Relaxed crystal structures

Sm3GaO6 (Cmc21), relaxed in r2SCAN:
{"group": "Cmc2_1", "cell": {"a": 9.072, "b": 11.37, "c": 5.527}, "sites": [["Sm", "4a", 0, 0.1034, 0], ["Sm", "8b", 0.1928, 0.3942, 0.0454], ["Ga", "4a", 0, 0.3077, 0.5782], ["O", "4a", 0, 0.2845, 0.2488], ["O", "4a", 0, 0.4591, 0.7121], ["O", "8b", 0.1554, 0.2386, 0.7489], ["O", "8b", 0.1597, 0.0142, 0.2742]]}

Ga2Se3 (Cc), relaxed in HSEsol:
{"group": "Cc", "cell": {"a": 6.644, "b": 11.666, "c": 6.621, "beta": 108.64}, "sites": [["Ga", "4a", 0, 0.085, 0], ["Ga", "4a", 0.0313, 0.2517, 0.5036], ["Se", "4a", 0.1317, 0.4164, 0.3604], ["Se", "4a", 0.1431, 0.2587, 0.8908], ["Se", "4a", 0.1654, 0.0784, 0.3859]]}
